Relaxed structures from a DFT study of MoO2(NH)Br adsorbed on Mo/N-terminated β-Mo2N(001)

They can include metastable forms and reference structures, such as a clean host or a free molecule. Learned potentials proposed many of the starting structures, and made any amorphous part.

A slab (BrHMo73N37O2), relaxed in rev-vdW-DF2 with the first 72 atoms held:
114
Lattice="12.0037 0 0 -3.0009 9.0027 0 0 0 25" pbc="T T F"
Mo 1.511 1.5 6
Mo 7.512 1.5 6
Mo -1.49 4.501 6
Mo 4.511 4.501 6
Mo 1.51 7.502 6
Mo 7.512 7.502 6
N 0.01 0 6.094
N 6.012 0 6.094
N 3.011 3.001 6.094
N 9.013 3.001 6.094
N 0.01 6.002 6.094
N 6.012 6.002 6.094
Mo 4.511 1.5 6.189
Mo 10.513 1.5 6.189
Mo 1.511 4.501 6.189
Mo 7.512 4.501 6.189
Mo -1.49 7.502 6.189
Mo 4.511 7.502 6.189
Mo 3.011 0 7.997
Mo 9.013 0 7.997
Mo 0.01 3.001 7.997
Mo 6.012 3.001 7.997
Mo 3.011 6.002 7.997
Mo 9.013 6.002 7.997
N 1.511 1.5 8.091
N 7.512 1.5 8.091
N -1.49 4.501 8.091
N 4.511 4.501 8.091
N 1.51 7.502 8.091
N 7.512 7.502 8.091
Mo 0.01 0 8.185
Mo 6.012 0 8.185
Mo 3.011 3.001 8.185
Mo 9.013 3.001 8.185
Mo 0.01 6.002 8.185
Mo 6.012 6.002 8.185
Mo 4.511 1.5 9.993
Mo 10.513 1.5 9.993
Mo 1.511 4.501 9.993
Mo 7.512 4.501 9.993
Mo -1.49 7.502 9.993
Mo 4.511 7.502 9.993
N 3.011 0 10.088
N 9.013 0 10.088
N 0.01 3.001 10.088
N 6.012 3.001 10.088
N 3.011 6.002 10.088
N 9.013 6.002 10.088
Mo 1.511 1.5 10.182
Mo 7.512 1.5 10.182
Mo -1.49 4.501 10.182
Mo 4.511 4.501 10.182
Mo 1.51 7.502 10.182
Mo 7.512 7.502 10.182
Mo 0.01 0 11.99
Mo 6.012 0 11.99
Mo 3.011 3.001 11.99
Mo 9.013 3.001 11.99
Mo 0.01 6.002 11.99
Mo 6.012 6.002 11.99
N 4.511 1.5 12.084
N 10.513 1.5 12.084
N 1.511 4.501 12.084
N 7.512 4.501 12.084
N -1.49 7.502 12.084
N 4.511 7.502 12.084
Mo 3.011 0 12.178
Mo 9.013 0 12.178
Mo 0.01 3.001 12.178
Mo 6.012 3.001 12.178
Mo 3.011 6.002 12.178
Mo 9.013 6.002 12.178
N 6.015 0.003 14.046
N 3.027 2.993 14.04
N 8.994 3.008 14.042
N 0.013 5.998 14.041
N 6 5.995 14.042
N 0.004 0 14.053
Mo 1.505 1.489 14.087
Mo -1.477 4.509 14.117
Mo 1.497 7.493 14.102
Mo 7.508 7.511 14.077
Mo 7.502 1.502 14.162
Mo 4.514 4.494 14.161
Mo 7.474 4.47 14.246
Mo 4.545 1.526 14.252
Mo 10.524 1.511 14.253
Mo 1.504 4.497 14.257
Mo -1.494 7.5 14.267
Mo 4.511 7.507 14.255
Mo 6.056 0.009 16.043
Mo 9.011 0 15.962
Mo 0.014 2.999 15.951
Mo 3.016 3.041 16.031
Mo 6.023 3.012 15.965
Mo 9.024 2.958 16.03
Mo 3.022 6.015 15.959
Mo 5.964 5.991 16.037
Mo 0.007 8.988 16.036
Mo 9.026 6.032 16.068
N 1.524 1.545 16.181
N 10.52 4.434 16.235
Mo -0.051 6.059 16.221
N 1.567 7.491 16.193
N 7.44 7.515 16.187
Mo -2.913 8.956 16.238
N 7.51 1.514 16.354
N 4.515 4.492 16.354
O 9.073 6.066 18.047
Mo -1.628 7.369 18.029
O -0.096 6.188 18.136
N -2.801 8.948 18.198
Br 3.314 0.255 18.614
H -0.007 0.659 18.902

A slab (BrHMo73N37O2), relaxed in rev-vdW-DF2 with the first 72 atoms held:
114
Lattice="12.0037 0 0 -3.0009 9.0027 0 0 0 25" pbc="T T F"
Mo 1.511 1.5 6
Mo 7.512 1.5 6
Mo -1.49 4.501 6
Mo 4.511 4.501 6
Mo 1.51 7.502 6
Mo 7.512 7.502 6
N 0.01 0 6.094
N 6.012 0 6.094
N 3.011 3.001 6.094
N 9.013 3.001 6.094
N 0.01 6.002 6.094
N 6.012 6.002 6.094
Mo 4.511 1.5 6.188
Mo 10.513 1.5 6.188
Mo 1.511 4.501 6.188
Mo 7.512 4.501 6.188
Mo -1.49 7.502 6.188
Mo 4.511 7.502 6.188
Mo 3.011 0 7.997
Mo 9.013 0 7.997
Mo 0.01 3.001 7.997
Mo 6.012 3.001 7.997
Mo 3.011 6.002 7.997
Mo 9.013 6.002 7.997
N 1.511 1.5 8.091
N 7.512 1.5 8.091
N -1.49 4.501 8.091
N 4.511 4.501 8.091
N 1.51 7.502 8.091
N 7.512 7.502 8.091
Mo 0.01 0 8.185
Mo 6.012 0 8.185
Mo 3.011 3.001 8.185
Mo 9.013 3.001 8.185
Mo 0.01 6.002 8.185
Mo 6.012 6.002 8.185
Mo 4.511 1.5 9.993
Mo 10.513 1.5 9.993
Mo 1.511 4.501 9.993
Mo 7.512 4.501 9.993
Mo -1.49 7.502 9.993
Mo 4.511 7.502 9.993
N 3.011 0 10.088
N 9.013 0 10.088
N 0.01 3.001 10.088
N 6.012 3.001 10.088
N 3.011 6.002 10.088
N 9.013 6.002 10.088
Mo 1.511 1.5 10.182
Mo 7.512 1.5 10.182
Mo -1.49 4.501 10.182
Mo 4.511 4.501 10.182
Mo 1.51 7.502 10.182
Mo 7.512 7.502 10.182
Mo 0.01 0 11.99
Mo 6.012 0 11.99
Mo 3.011 3.001 11.99
Mo 9.013 3.001 11.99
Mo 0.01 6.002 11.99
Mo 6.012 6.002 11.99
N 4.511 1.5 12.084
N 10.513 1.5 12.084
N 1.511 4.501 12.084
N 7.512 4.501 12.084
N -1.49 7.502 12.084
N 4.511 7.502 12.084
Mo 3.011 0 12.178
Mo 9.013 0 12.178
Mo 0.01 3.001 12.178
Mo 6.012 3.001 12.178
Mo 3.011 6.002 12.178
Mo 9.013 6.002 12.178
N 0.018 0.003 14.044
N 6.009 0.008 14.044
N 2.994 3.009 14.04
N 9.032 2.996 14.04
N 0.008 5.999 14.045
N 6.018 5.999 14.043
Mo 7.492 1.504 14.096
Mo 4.519 4.515 14.1
Mo 1.525 7.51 14.092
Mo 7.515 7.484 14.093
Mo 1.507 1.505 14.16
Mo 10.55 1.529 14.246
Mo -1.478 4.499 14.161
Mo 4.521 1.511 14.26
Mo 1.484 4.482 14.254
Mo 7.498 4.491 14.256
Mo -1.494 7.493 14.254
Mo 4.508 7.5 14.275
Mo 0.058 0.01 16.038
Mo -0.001 2.985 15.966
Mo 3.011 2.963 16.03
Mo 6.005 3.002 15.954
Mo 9.012 3.041 16.028
Mo -0.033 5.99 16.042
Mo 3.007 6.013 16.029
Mo 9.022 6 15.964
Mo -0.005 8.987 15.956
Mo 6.011 8.988 16.097
N 7.5 1.572 16.216
N 4.502 4.461 16.197
Mo 5.928 6.063 16.227
N 1.457 7.515 16.181
N 7.59 7.475 16.204
Mo 3.089 8.937 16.231
N 1.512 1.509 16.353
N -1.482 4.484 16.355
Mo 4.629 7.618 18.035
O 5.81 6.078 18.148
O 3.094 8.817 18.145
N 5.978 8.949 18.077
Br 2.722 5.74 18.604
H 9.545 0.354 18.827

A slab (BrHMo73N37O2), relaxed in rev-vdW-DF2 with the first 72 atoms held:
114
Lattice="12.0037 0 0 -3.0009 9.0027 0 0 0 25" pbc="T T F"
Mo 1.511 1.5 6
Mo 7.512 1.5 6
Mo -1.49 4.501 6
Mo 4.511 4.501 6
Mo 1.51 7.502 6
Mo 7.512 7.502 6
N 0.01 0 6.094
N 6.012 0 6.094
N 3.011 3.001 6.094
N 9.013 3.001 6.094
N 0.01 6.002 6.094
N 6.012 6.002 6.094
Mo 4.511 1.5 6.188
Mo 10.513 1.5 6.188
Mo 1.511 4.501 6.188
Mo 7.512 4.501 6.188
Mo -1.49 7.502 6.188
Mo 4.511 7.502 6.188
Mo 3.011 0 7.997
Mo 9.013 0 7.997
Mo 0.01 3.001 7.997
Mo 6.012 3.001 7.997
Mo 3.011 6.002 7.997
Mo 9.013 6.002 7.997
N 1.511 1.5 8.091
N 7.512 1.5 8.091
N -1.49 4.501 8.091
N 4.511 4.501 8.091
N 1.51 7.502 8.091
N 7.512 7.502 8.091
Mo 0.01 0 8.185
Mo 6.012 0 8.185
Mo 3.011 3.001 8.185
Mo 9.013 3.001 8.185
Mo 0.01 6.002 8.185
Mo 6.012 6.002 8.185
Mo 4.511 1.5 9.993
Mo 10.513 1.5 9.993
Mo 1.511 4.501 9.993
Mo 7.512 4.501 9.993
Mo -1.49 7.502 9.993
Mo 4.511 7.502 9.993
N 3.011 0 10.088
N 9.013 0 10.088
N 0.01 3.001 10.088
N 6.012 3.001 10.088
N 3.011 6.002 10.088
N 9.013 6.002 10.088
Mo 1.511 1.5 10.182
Mo 7.512 1.5 10.182
Mo -1.49 4.501 10.182
Mo 4.511 4.501 10.182
Mo 1.51 7.502 10.182
Mo 7.512 7.502 10.182
Mo 0.01 0 11.99
Mo 6.012 0 11.99
Mo 3.011 3.001 11.99
Mo 9.013 3.001 11.99
Mo 0.01 6.002 11.99
Mo 6.012 6.002 11.99
N 4.511 1.5 12.084
N 10.513 1.5 12.084
N 1.511 4.501 12.084
N 7.512 4.501 12.084
N -1.49 7.502 12.084
N 4.511 7.502 12.084
Mo 3.011 0 12.178
Mo 9.013 0 12.178
Mo 0.01 3.001 12.178
Mo 6.012 3.001 12.178
Mo 3.011 6.002 12.178
Mo 9.013 6.002 12.178
N 6.01 0.005 14.024
N 9.029 2.991 14.047
N 6.02 5.995 14.027
Mo 7.489 1.5 14.096
N 2.995 3.013 14.05
Mo 4.527 4.517 14.11
N 0.007 6.002 14.05
Mo 1.523 7.51 14.101
Mo 7.503 7.482 14.115
N -2.992 9.001 14.056
Mo 1.497 1.507 14.164
Mo -1.48 4.497 14.163
Mo 4.526 1.535 14.257
Mo 10.545 1.517 14.257
Mo 1.483 4.484 14.257
Mo 7.51 4.472 14.254
Mo -1.501 7.49 14.264
Mo 4.492 7.508 14.254
Mo 0.063 0.012 16.049
Mo 0.012 2.996 15.973
Mo 3.005 2.957 16.038
Mo 6.012 3.008 15.963
Mo 9.033 3.017 16.037
Mo -0.032 5.985 16.046
Mo 9.027 6 15.973
Mo -0.004 8.999 15.957
Mo 5.967 6.031 16.099
N 7.508 1.567 16.225
N 4.503 4.445 16.219
Mo 3.057 6.04 16.168
N 1.434 7.522 16.212
N 7.584 7.478 16.214
Mo 5.991 8.942 16.198
Mo 3.066 8.971 16.156
N 1.506 1.513 16.369
N -1.479 4.481 16.362
Mo 4.395 7.594 18.028
O 3.181 6.097 18.1
O 3.073 8.907 18.109
N 5.943 8.792 18.178
Br 6.273 5.67 18.663
H 6.721 8.972 18.82
